Relaxed structures from a DFT study of these cases:
- MoO2Cl2 adsorbed on a full inhibitor layer of benzotriazole (bound by benzotriazole → C6H5N3*; 2.0 per nm²) on bare Mo(110)
- the reaction MoO2Cl2 → MoO2Cl* + Cl* at a full inhibitor layer of benzotriazole (bound by benzotriazole → C6H5N3*; 2.0 per nm²) on bare Mo(110)
- MoO2Cl2 adsorbed on a full inhibitor layer of benzotriazole (bound by benzotriazole → C6H5N3*; 2.0 per nm²), less one molecule per cell, on bare Mo(110)
- the reaction MoO2Cl2 → MoO2Cl* + Cl* at a full inhibitor layer of benzotriazole (bound by benzotriazole → C6H5N3*; 2.0 per nm²), less one molecule per cell, on bare Mo(110)

They can include metastable forms and reference structures, such as a clean host or a free molecule. Learned potentials proposed many of the starting structures, and made any amorphous part.

A slab (C18Cl2H15Mo89N9O2), relaxed in r2SCAN+rVV10 with the first 44 atoms held:
135
Lattice="12.9631 0 0 -6.1003 11.8623 0 0 0 25" pbc="T T F"
Mo 6.482 0 6
Mo 9.15 0.539 6
Mo 11.819 1.078 6
Mo 1.525 1.618 6
Mo 4.194 2.157 6
Mo 6.863 2.696 6
Mo 9.532 3.235 6
Mo -0.762 3.774 6
Mo 1.906 4.314 6
Mo 4.575 4.853 6
Mo 7.244 5.392 6
Mo -3.05 5.931 6
Mo -0.381 6.47 6
Mo 2.288 7.01 6
Mo 4.957 7.549 6
Mo 7.625 8.088 6
Mo -2.669 8.627 6
Mo 0 9.166 6
Mo 2.669 9.706 6
Mo 5.338 10.245 6
Mo -4.957 10.784 6
Mo -2.288 11.323 6
Mo 0 0 8.223
Mo 2.669 0.539 8.223
Mo 5.338 1.078 8.223
Mo 8.007 1.618 8.223
Mo 10.676 2.157 8.223
Mo 0.381 2.696 8.223
Mo 3.05 3.235 8.223
Mo 5.719 3.774 8.223
Mo 8.388 4.314 8.223
Mo -1.906 4.853 8.223
Mo 0.763 5.392 8.223
Mo 3.431 5.931 8.223
Mo 6.1 6.47 8.223
Mo 8.769 7.01 8.223
Mo -1.525 7.549 8.223
Mo 1.144 8.088 8.223
Mo 3.813 8.627 8.223
Mo 6.482 9.166 8.223
Mo -3.813 9.706 8.223
Mo -1.144 10.245 8.223
Mo 1.525 10.784 8.223
Mo 4.194 11.323 8.223
Mo 9.511 3.261 10.437
Mo 7.239 5.377 10.424
Mo -0.36 6.469 10.443
Mo 2.292 7.029 10.425
Mo 4.946 7.592 10.424
Mo 0.012 9.134 10.447
Mo 5.365 10.245 10.432
Mo -2.316 11.349 10.436
Mo 6.507 0.024 10.453
Mo 9.161 0.532 10.459
Mo 11.834 1.051 10.46
Mo 1.518 1.625 10.459
Mo 4.204 2.158 10.458
Mo 6.888 2.72 10.472
Mo -0.733 3.798 10.466
Mo 1.934 4.317 10.489
Mo 4.587 4.839 10.456
Mo 9.908 5.928 10.493
Mo 7.661 8.103 10.453
Mo -2.664 8.616 10.454
Mo 2.676 9.725 10.473
Mo -4.954 10.795 10.453
Mo 10.719 2.238 12.47
Mo 6.152 6.556 12.463
Mo -1.093 10.306 12.453
Mo 0.372 2.727 12.636
Mo 0.808 5.471 12.644
Mo 3.481 5.99 12.582
Mo 8.75 7.009 12.618
Mo 1.516 10.792 12.638
Mo -0.025 0.064 12.69
Mo 2.708 0.494 12.711
Mo 5.368 1.124 12.708
Mo 8.038 1.61 12.678
Mo 2.992 3.171 12.686
Mo -1.872 4.927 12.724
Mo 1.099 8.128 12.704
Mo 3.856 8.621 12.662
Mo 6.488 9.208 12.714
Mo -3.796 9.689 12.672
Mo 4.248 11.335 12.74
Mo 5.722 3.792 12.757
Mo -1.473 7.545 12.765
Mo 8.382 4.3 12.935
O 1.451 3.953 13.936
N 4.135 4.291 13.909
N -3.042 8.042 13.915
N 2.699 11.836 13.909
N 11.463 0.418 14.359
N 6.712 4.894 14.379
N -0.402 8.57 14.365
C -1.184 2.851 14.532
C 10.898 1.717 14.607
N 3.758 5.43 14.621
C 6.138 6.199 14.612
C 6.992 7.354 14.611
C -1.004 9.866 14.601
C -0.159 11.033 14.572
N 8.472 1.066 14.7
C 9.497 2.003 14.723
C 4.718 6.447 14.672
N -3.414 9.143 14.683
C -2.427 10.121 14.701
H -0.152 2.583 14.815
H 0.887 10.829 14.838
C 5.447 0.508 14.878
C 9.017 3.368 14.949
C -1.611 4.208 14.855
H 8.032 7.161 14.885
C 4.171 7.784 14.881
C 6.494 8.692 14.889
C -2.954 11.474 14.919
C 4.042 0.706 15.009
C 9.955 4.455 15.005
C 5.074 8.881 14.952
H 6.63 4.323 15.22
H -0.346 7.992 15.207
H 5.404 11.719 15.209
H 6.136 1.205 15.34
H 3.682 1.63 15.444
H -0.914 4.87 15.355
H 3.219 7.851 15.396
H 7.158 9.384 15.392
H 4.695 9.795 15.393
H -3.919 11.543 15.411
H 9.655 5.375 15.493
H 8.157 3.41 15.609
Mo 2.041 4.909 15.698
O 0.881 6.088 15.967
Cl 1.46 2.854 16.661
Cl 3.532 5.208 17.483

A slab (C18Cl2H15Mo89N9O2), relaxed in r2SCAN+rVV10 with the first 44 atoms held:
135
Lattice="12.9631 0 0 -6.1003 11.8623 0 0 0 25" pbc="T T F"
Mo 6.482 0 6
Mo 9.15 0.539 6
Mo 11.819 1.078 6
Mo 1.525 1.618 6
Mo 4.194 2.157 6
Mo 6.863 2.696 6
Mo 9.532 3.235 6
Mo -0.762 3.774 6
Mo 1.906 4.314 6
Mo 4.575 4.853 6
Mo 7.244 5.392 6
Mo -3.05 5.931 6
Mo -0.381 6.47 6
Mo 2.288 7.01 6
Mo 4.957 7.549 6
Mo 7.625 8.088 6
Mo -2.669 8.627 6
Mo 0 9.166 6
Mo 2.669 9.706 6
Mo 5.338 10.245 6
Mo -4.957 10.784 6
Mo -2.288 11.323 6
Mo 0 0 8.223
Mo 2.669 0.539 8.223
Mo 5.338 1.078 8.223
Mo 8.007 1.618 8.223
Mo 10.676 2.157 8.223
Mo 0.381 2.696 8.223
Mo 3.05 3.235 8.223
Mo 5.719 3.774 8.223
Mo 8.388 4.314 8.223
Mo -1.906 4.853 8.223
Mo 0.763 5.392 8.223
Mo 3.431 5.931 8.223
Mo 6.1 6.47 8.223
Mo 8.769 7.01 8.223
Mo -1.525 7.549 8.223
Mo 1.144 8.088 8.223
Mo 3.813 8.627 8.223
Mo 6.482 9.166 8.223
Mo -3.813 9.706 8.223
Mo -1.144 10.245 8.223
Mo 1.525 10.784 8.223
Mo 4.194 11.323 8.223
Mo 6.515 0.031 10.445
Mo 4.22 2.152 10.439
Mo 9.524 3.261 10.446
Mo 7.239 5.372 10.426
Mo 4.935 7.584 10.437
Mo -2.671 8.614 10.447
Mo -0.006 9.164 10.404
Mo 5.37 10.243 10.428
Mo -4.958 10.792 10.446
Mo -2.323 11.353 10.426
Mo 9.168 0.535 10.46
Mo 11.835 1.051 10.46
Mo 1.518 1.623 10.452
Mo 6.895 2.721 10.471
Mo -0.729 3.795 10.462
Mo 1.94 4.322 10.495
Mo 4.584 4.838 10.467
Mo 9.911 5.923 10.503
Mo -0.358 6.477 10.459
Mo 2.284 7.015 10.452
Mo 7.656 8.092 10.46
Mo 2.675 9.723 10.478
Mo -1.101 10.319 12.429
Mo 10.742 2.238 12.488
Mo 6.138 6.531 12.465
Mo 0.389 2.726 12.63
Mo 3.057 3.13 12.648
Mo 8.744 7.005 12.628
Mo 1.523 10.806 12.63
Mo -0.021 0.045 12.693
Mo 2.703 0.479 12.69
Mo 5.385 1.118 12.696
Mo 8.049 1.614 12.687
Mo 0.742 5.428 12.723
Mo 3.481 5.989 12.657
Mo 1.07 8.236 12.704
Mo 3.924 8.654 12.65
Mo 6.497 9.2 12.725
Mo -3.805 9.695 12.663
Mo 4.251 11.342 12.744
Mo 5.755 3.79 12.761
Mo -1.844 4.928 12.763
Mo -1.499 7.574 12.76
Mo 8.391 4.287 12.949
O 1.563 3.788 13.908
N 4.17 4.223 13.914
O 1.769 6.782 13.913
N -3.061 8.071 13.914
N 2.708 11.83 13.922
N -0.44 8.634 14.333
N 11.473 0.409 14.369
N 6.73 4.848 14.398
C 10.912 1.709 14.629
C -1.165 2.842 14.592
C 6.139 6.143 14.616
C 6.993 7.303 14.603
C -1.035 9.924 14.58
C -0.193 11.093 14.564
N 8.483 1.063 14.708
C 9.51 1.996 14.735
N 3.775 5.299 14.715
C 4.71 6.364 14.719
N -3.432 9.174 14.681
C -2.458 10.165 14.689
H 0.854 10.892 14.826
C 5.409 0.562 14.877
H -0.132 2.585 14.867
C -1.606 4.195 14.91
H 8.035 7.1 14.868
C 4.194 7.718 14.921
C 6.505 8.644 14.897
C -2.99 11.513 14.913
C 3.998 0.752 14.994
C 9.025 3.359 14.962
C 9.959 4.448 15.032
C 5.086 8.809 15.004
H 6.66 4.277 15.24
H -0.269 8.093 15.188
H 5.391 11.693 15.208
H 6.092 1.258 15.348
Mo 1.76 5.323 15.266
H 3.204 7.824 15.346
H 3.63 1.683 15.411
H -0.927 4.849 15.447
H 7.176 9.327 15.404
H 4.693 9.722 15.433
H -3.957 11.575 15.401
H 9.658 5.364 15.526
H 8.167 3.389 15.626
Cl 1.019 6.912 16.827
Cl 1.741 3.642 16.884

A slab (C18Cl2H15Mo89N9O2), relaxed in r2SCAN+rVV10 with the first 44 atoms held:
135
Lattice="12.9631 0 0 -6.1003 11.8623 0 0 0 25" pbc="T T F"
Mo 6.482 0 6
Mo 9.15 0.539 6
Mo 11.819 1.078 6
Mo 1.525 1.618 6
Mo 4.194 2.157 6
Mo 6.863 2.696 6
Mo 9.532 3.235 6
Mo -0.762 3.774 6
Mo 1.906 4.314 6
Mo 4.575 4.853 6
Mo 7.244 5.392 6
Mo -3.05 5.931 6
Mo -0.381 6.47 6
Mo 2.288 7.01 6
Mo 4.957 7.549 6
Mo 7.625 8.088 6
Mo -2.669 8.627 6
Mo 0 9.166 6
Mo 2.669 9.706 6
Mo 5.338 10.245 6
Mo -4.957 10.784 6
Mo -2.288 11.323 6
Mo 0 0 8.223
Mo 2.669 0.539 8.223
Mo 5.338 1.078 8.223
Mo 8.007 1.618 8.223
Mo 10.676 2.157 8.223
Mo 0.381 2.696 8.223
Mo 3.05 3.235 8.223
Mo 5.719 3.774 8.223
Mo 8.388 4.314 8.223
Mo -1.906 4.853 8.223
Mo 0.763 5.392 8.223
Mo 3.431 5.931 8.223
Mo 6.1 6.47 8.223
Mo 8.769 7.01 8.223
Mo -1.525 7.549 8.223
Mo 1.144 8.088 8.223
Mo 3.813 8.627 8.223
Mo 6.482 9.166 8.223
Mo -3.813 9.706 8.223
Mo -1.144 10.245 8.223
Mo 1.525 10.784 8.223
Mo 4.194 11.323 8.223
Mo 9.514 3.252 10.437
Mo -0.746 3.789 10.427
Mo 7.234 5.371 10.426
Mo -0.368 6.477 10.417
Mo 2.297 7.02 10.421
Mo 4.944 7.583 10.434
Mo -2.668 8.621 10.446
Mo 0.005 9.152 10.407
Mo 5.375 10.251 10.423
Mo -2.303 11.343 10.438
Mo 6.512 0.026 10.461
Mo 9.176 0.538 10.459
Mo 11.849 1.07 10.499
Mo 1.505 1.613 10.496
Mo 4.199 2.158 10.472
Mo 6.888 2.713 10.47
Mo 1.929 4.318 10.471
Mo 4.593 4.841 10.459
Mo 9.903 5.923 10.486
Mo 7.66 8.104 10.458
Mo 2.68 9.718 10.463
Mo -4.938 10.806 10.486
Mo 10.731 2.288 12.488
Mo 6.135 6.555 12.452
Mo -1.07 10.253 12.456
Mo 3.038 3.226 12.605
Mo 0.724 5.38 12.564
Mo 8.754 6.993 12.607
Mo 3.941 8.662 12.638
Mo 1.499 10.769 12.617
Mo 5.373 1.115 12.722
Mo 8.038 1.612 12.669
Mo -1.868 4.888 12.729
Mo 3.446 5.963 12.666
Mo -1.472 7.524 12.71
Mo 1.14 8.148 12.696
Mo 6.518 9.236 12.745
Mo -3.754 9.671 12.694
Mo 4.218 11.334 12.746
Mo 12.886 0.005 12.755
Mo 2.803 0.448 12.841
Mo 0.491 2.82 12.773
Mo 5.748 3.783 12.773
Mo 8.347 4.296 12.908
O 1.751 6.579 13.857
N -3.012 7.966 13.905
N 2.672 11.835 13.889
N 4.198 4.208 13.982
N 11.334 0.487 14.343
N -0.339 8.411 14.33
N 6.729 4.913 14.36
Cl 1.13 1.143 14.522
C 10.813 1.802 14.619
C -1.339 3.007 14.618
C 6.168 6.215 14.595
C 7.015 7.374 14.591
C -0.899 9.7 14.605
C -0.029 10.847 14.561
N 8.431 1.044 14.692
C 9.407 2.02 14.731
N 3.863 5.349 14.71
C 4.75 6.423 14.686
N -3.332 9.05 14.706
C -2.297 9.977 14.728
C 5.624 0.34 14.849
H 1.012 10.599 14.812
H -0.293 2.924 14.923
C -1.878 4.318 14.923
H 8.058 7.187 14.857
C 4.192 7.762 14.878
C 6.507 8.702 14.901
C -2.776 11.329 14.936
C 4.226 0.576 14.965
C 8.848 3.337 14.984
Mo 1.853 4.824 14.991
C 5.08 8.866 14.966
C 9.69 4.473 15.081
H -0.237 7.802 15.145
H 6.643 4.346 15.203
H 5.403 11.822 15.198
H 6.33 1.014 15.311
H 3.205 7.836 15.318
H 3.893 1.496 15.431
H -1.206 5.039 15.372
H 7.159 9.383 15.434
H 4.686 9.776 15.399
H 9.317 5.382 15.534
H -3.67 11.368 15.541
H 7.931 3.292 15.555
O 0.607 5.408 15.977
Cl 2.534 3.167 16.54

A slab (C12Cl2H10Mo89N6O2), relaxed in r2SCAN+rVV10 with the first 44 atoms held:
121
Lattice="12.9631 0 0 -6.1003 11.8623 0 0 0 22.5" pbc="T T F"
Mo 6.482 0 6
Mo 9.15 0.539 6
Mo 11.819 1.078 6
Mo 1.525 1.618 6
Mo 4.194 2.157 6
Mo 6.863 2.696 6
Mo 9.532 3.235 6
Mo -0.762 3.774 6
Mo 1.906 4.314 6
Mo 4.575 4.853 6
Mo 7.244 5.392 6
Mo -3.05 5.931 6
Mo -0.381 6.47 6
Mo 2.288 7.01 6
Mo 4.957 7.549 6
Mo 7.625 8.088 6
Mo -2.669 8.627 6
Mo 0 9.166 6
Mo 2.669 9.706 6
Mo 5.338 10.245 6
Mo -4.957 10.784 6
Mo -2.288 11.323 6
Mo 0 0 8.223
Mo 2.669 0.539 8.223
Mo 5.338 1.078 8.223
Mo 8.007 1.618 8.223
Mo 10.676 2.157 8.223
Mo 0.381 2.696 8.223
Mo 3.05 3.235 8.223
Mo 5.719 3.774 8.223
Mo 8.388 4.314 8.223
Mo -1.906 4.853 8.223
Mo 0.763 5.392 8.223
Mo 3.431 5.931 8.223
Mo 6.1 6.47 8.223
Mo 8.769 7.01 8.223
Mo -1.525 7.549 8.223
Mo 1.144 8.088 8.223
Mo 3.813 8.627 8.223
Mo 6.482 9.166 8.223
Mo -3.813 9.706 8.223
Mo -1.144 10.245 8.223
Mo 1.525 10.784 8.223
Mo 4.194 11.323 8.223
Mo 6.501 0.014 10.427
Mo 9.168 0.54 10.447
Mo 1.523 1.628 10.444
Mo 9.548 3.233 10.45
Mo 7.245 5.357 10.443
Mo -0.356 6.465 10.429
Mo 2.305 7.029 10.431
Mo 4.934 7.58 10.436
Mo 5.32 10.246 10.445
Mo -2.311 11.359 10.438
Mo 11.819 1.081 10.453
Mo 4.194 2.162 10.469
Mo 6.892 2.7 10.465
Mo -0.755 3.78 10.486
Mo 1.924 4.301 10.501
Mo 4.581 4.829 10.461
Mo 9.904 5.933 10.467
Mo 7.642 8.11 10.457
Mo -2.66 8.626 10.452
Mo 0.021 9.137 10.464
Mo 2.657 9.713 10.464
Mo -4.964 10.805 10.472
Mo 6.145 6.544 12.467
Mo -1.057 10.322 12.456
Mo 8.042 1.673 12.577
Mo 10.642 2.084 12.622
Mo 0.339 2.623 12.628
Mo -1.919 4.935 12.614
Mo 0.792 5.467 12.649
Mo 3.47 5.974 12.637
Mo 8.741 7.03 12.608
Mo 1.585 10.87 12.601
Mo 4.211 11.324 12.584
Mo -6.08 11.836 12.566
Mo 2.762 0.494 12.717
Mo 5.394 1.132 12.709
Mo 2.917 3.196 12.723
Mo 1.103 8.105 12.707
Mo 3.838 8.616 12.713
Mo 6.481 9.205 12.737
Mo -3.758 9.685 12.662
Mo 5.685 3.788 12.766
Mo 8.316 4.335 12.806
Mo -1.481 7.56 12.761
N 4.102 4.295 13.925
N -3.037 8.073 13.914
O 1.278 3.916 13.997
N 6.726 4.798 14.379
N -0.372 8.555 14.35
C -0.054 11.014 14.503
C 6.166 6.112 14.616
C 7.038 7.258 14.621
C -0.93 9.861 14.597
N 3.748 5.408 14.664
C 4.745 6.374 14.702
N -3.361 9.181 14.689
C -2.348 10.14 14.695
H 1.011 10.789 14.741
Mo -0.511 4.561 14.799
C 5.585 0.496 14.866
Cl -0.855 2.029 14.903
H 8.077 7.054 14.898
C 4.227 7.732 14.909
C 6.55 8.604 14.891
C -2.847 11.507 14.912
C 4.181 0.716 15.011
Cl 9.928 4.559 14.958
C 5.138 8.817 14.993
H 6.782 4.247 15.235
H -0.379 7.937 15.168
H 7.237 9.311 15.34
H 6.275 1.164 15.368
H 3.85 1.654 15.44
H 3.259 7.798 15.394
H 4.793 9.755 15.411
H -3.804 11.589 15.415
O -0.292 5.882 15.84

A slab (C12Cl2H10Mo89N6O2), relaxed in r2SCAN+rVV10 with the first 44 atoms held:
121
Lattice="12.9631 0 0 -6.1003 11.8623 0 0 0 22.5" pbc="T T F"
Mo 6.482 0 6
Mo 9.15 0.539 6
Mo 11.819 1.078 6
Mo 1.525 1.618 6
Mo 4.194 2.157 6
Mo 6.863 2.696 6
Mo 9.532 3.235 6
Mo -0.762 3.774 6
Mo 1.906 4.314 6
Mo 4.575 4.853 6
Mo 7.244 5.392 6
Mo -3.05 5.931 6
Mo -0.381 6.47 6
Mo 2.288 7.01 6
Mo 4.957 7.549 6
Mo 7.625 8.088 6
Mo -2.669 8.627 6
Mo 0 9.166 6
Mo 2.669 9.706 6
Mo 5.338 10.245 6
Mo -4.957 10.784 6
Mo -2.288 11.323 6
Mo 0 0 8.223
Mo 2.669 0.539 8.223
Mo 5.338 1.078 8.223
Mo 8.007 1.618 8.223
Mo 10.676 2.157 8.223
Mo 0.381 2.696 8.223
Mo 3.05 3.235 8.223
Mo 5.719 3.774 8.223
Mo 8.388 4.314 8.223
Mo -1.906 4.853 8.223
Mo 0.763 5.392 8.223
Mo 3.431 5.931 8.223
Mo 6.1 6.47 8.223
Mo 8.769 7.01 8.223
Mo -1.525 7.549 8.223
Mo 1.144 8.088 8.223
Mo 3.813 8.627 8.223
Mo 6.482 9.166 8.223
Mo -3.813 9.706 8.223
Mo -1.144 10.245 8.223
Mo 1.525 10.784 8.223
Mo 4.194 11.323 8.223
Mo 6.505 0.015 10.419
Mo 11.867 1.012 10.43
Mo 1.511 1.622 10.44
Mo 9.496 3.266 10.393
Mo -0.745 3.803 10.425
Mo 7.231 5.382 10.445
Mo 2.3 7.033 10.431
Mo -2.32 11.346 10.431
Mo 9.183 0.54 10.459
Mo 4.184 2.164 10.467
Mo 6.883 2.703 10.471
Mo 1.919 4.314 10.464
Mo 4.579 4.848 10.452
Mo 9.912 5.916 10.525
Mo -0.354 6.457 10.457
Mo 4.923 7.587 10.452
Mo 7.651 8.099 10.463
Mo -2.654 8.599 10.46
Mo 0.023 9.14 10.452
Mo 2.686 9.734 10.478
Mo 5.332 10.24 10.463
Mo -4.945 10.776 10.468
Mo 10.744 2.235 12.372
Mo 6.138 6.541 12.464
Mo -1.074 10.309 12.451
Mo 7.958 1.676 12.642
Mo 2.95 3.163 12.619
Mo 0.714 5.4 12.561
Mo 1.575 10.866 12.586
Mo -6.071 11.846 12.605
Mo 2.77 0.481 12.71
Mo 5.398 1.104 12.698
Mo 0.458 2.682 12.658
Mo 5.663 3.803 12.742
Mo -1.847 4.882 12.728
Mo 3.384 5.917 12.653
Mo 8.741 6.998 12.657
Mo 1.103 8.13 12.695
Mo 3.828 8.613 12.708
Mo 6.482 9.217 12.734
Mo -3.778 9.675 12.663
Mo -1.484 7.549 12.769
Mo 8.3 4.309 12.864
Mo 4.126 11.374 12.862
N 4.064 4.27 13.913
N -3.035 8.076 13.928
O 8.36 2.721 14.385
N 6.719 4.841 14.351
N -0.372 8.571 14.355
C -0.066 11.035 14.502
Mo 10.125 1.943 14.571
C 6.137 6.131 14.612
C 6.993 7.292 14.613
C -0.938 9.88 14.592
O 10.17 0.07 14.744
N 3.726 5.39 14.673
C 4.711 6.368 14.698
N -3.368 9.189 14.694
C -2.358 10.153 14.691
H 1 10.812 14.735
Cl -0.123 1.473 14.811
C 5.574 0.519 14.852
H 8.038 7.091 14.883
C 4.188 7.72 14.921
C 6.491 8.626 14.898
C -2.856 11.519 14.901
C 4.165 0.737 14.988
C 5.078 8.817 15.017
Cl -2.192 4.295 15.225
H 6.836 4.254 15.18
H -0.376 7.991 15.195
H 6.266 1.201 15.336
H 7.171 9.345 15.342
H 3.826 1.675 15.41
H 3.209 7.778 15.381
H 4.719 9.752 15.429
H -3.823 11.607 15.384

A slab (C12Cl2H10Mo89N6O2), relaxed in r2SCAN+rVV10 with the first 44 atoms held:
121
Lattice="12.9631 0 0 -6.1003 11.8623 0 0 0 22.5" pbc="T T F"
Mo 6.482 0 6
Mo 9.15 0.539 6
Mo 11.819 1.078 6
Mo 1.525 1.618 6
Mo 4.194 2.157 6
Mo 6.863 2.696 6
Mo 9.532 3.235 6
Mo -0.762 3.774 6
Mo 1.906 4.314 6
Mo 4.575 4.853 6
Mo 7.244 5.392 6
Mo -3.05 5.931 6
Mo -0.381 6.47 6
Mo 2.288 7.01 6
Mo 4.957 7.549 6
Mo 7.625 8.088 6
Mo -2.669 8.627 6
Mo 0 9.166 6
Mo 2.669 9.706 6
Mo 5.338 10.245 6
Mo -4.957 10.784 6
Mo -2.288 11.323 6
Mo 0 0 8.223
Mo 2.669 0.539 8.223
Mo 5.338 1.078 8.223
Mo 8.007 1.618 8.223
Mo 10.676 2.157 8.223
Mo 0.381 2.696 8.223
Mo 3.05 3.235 8.223
Mo 5.719 3.774 8.223
Mo 8.388 4.314 8.223
Mo -1.906 4.853 8.223
Mo 0.763 5.392 8.223
Mo 3.431 5.931 8.223
Mo 6.1 6.47 8.223
Mo 8.769 7.01 8.223
Mo -1.525 7.549 8.223
Mo 1.144 8.088 8.223
Mo 3.813 8.627 8.223
Mo 6.482 9.166 8.223
Mo -3.813 9.706 8.223
Mo -1.144 10.245 8.223
Mo 1.525 10.784 8.223
Mo 4.194 11.323 8.223
Mo 6.504 0.017 10.42
Mo 9.17 0.556 10.448
Mo 9.513 3.269 10.394
Mo 7.219 5.371 10.43
Mo 2.31 7.032 10.435
Mo 4.922 7.588 10.449
Mo 7.655 8.093 10.446
Mo -2.643 8.601 10.445
Mo -4.94 10.779 10.445
Mo -2.313 11.346 10.425
Mo 11.819 1.062 10.452
Mo 1.482 1.597 10.451
Mo 4.175 2.161 10.474
Mo 6.878 2.703 10.459
Mo -0.771 3.778 10.469
Mo 1.917 4.306 10.474
Mo 4.571 4.839 10.456
Mo -3.043 5.921 10.499
Mo -0.335 6.454 10.451
Mo 0.03 9.138 10.452
Mo 2.685 9.733 10.481
Mo 5.351 10.276 10.496
Mo -1.069 10.306 12.446
Mo 7.976 1.645 12.542
Mo 6.137 6.527 12.459
Mo 10.638 2.222 12.55
Mo 2.959 3.158 12.616
Mo -1.865 4.912 12.609
Mo 0.737 5.422 12.566
Mo 8.749 7.01 12.628
Mo -3.758 9.659 12.636
Mo 1.576 10.857 12.591
Mo 2.784 0.484 12.71
Mo 5.408 1.097 12.71
Mo 0.373 2.684 12.694
Mo 3.403 5.905 12.667
Mo 1.109 8.131 12.696
Mo 3.844 8.605 12.713
Mo 6.498 9.148 12.709
Mo -5.988 11.811 12.737
Mo 5.698 3.774 12.762
Mo 8.305 4.339 12.764
Mo -1.474 7.55 12.769
Mo 4.122 11.415 12.825
N 4.089 4.238 13.921
N -3.028 8.071 13.918
N 6.752 4.768 14.372
N -0.367 8.553 14.36
C -0.051 11.014 14.501
Cl 10.025 3.678 14.607
C 6.173 6.074 14.603
C 7.037 7.227 14.617
C -0.931 9.863 14.588
Mo 11.749 1.057 14.695
N 3.753 5.36 14.679
C 4.749 6.328 14.7
N -3.364 9.19 14.679
C -2.349 10.146 14.687
H 1.012 10.784 14.738
O -5.957 11.679 14.717
O 4.192 11.781 14.811
C 5.596 0.497 14.865
H 8.082 7.018 14.875
C 4.236 7.686 14.914
C 6.546 8.562 14.885
C -2.836 11.513 14.897
C 4.188 0.723 14.994
C 5.138 8.776 14.995
Cl 0.288 2.911 15.237
H 6.818 4.219 15.228
H -0.363 7.981 15.205
H 7.236 9.301 15.278
H -3.824 11.608 15.339
H 6.286 1.155 15.38
H 3.852 1.664 15.415
H 3.264 7.754 15.39
H 4.791 9.722 15.392
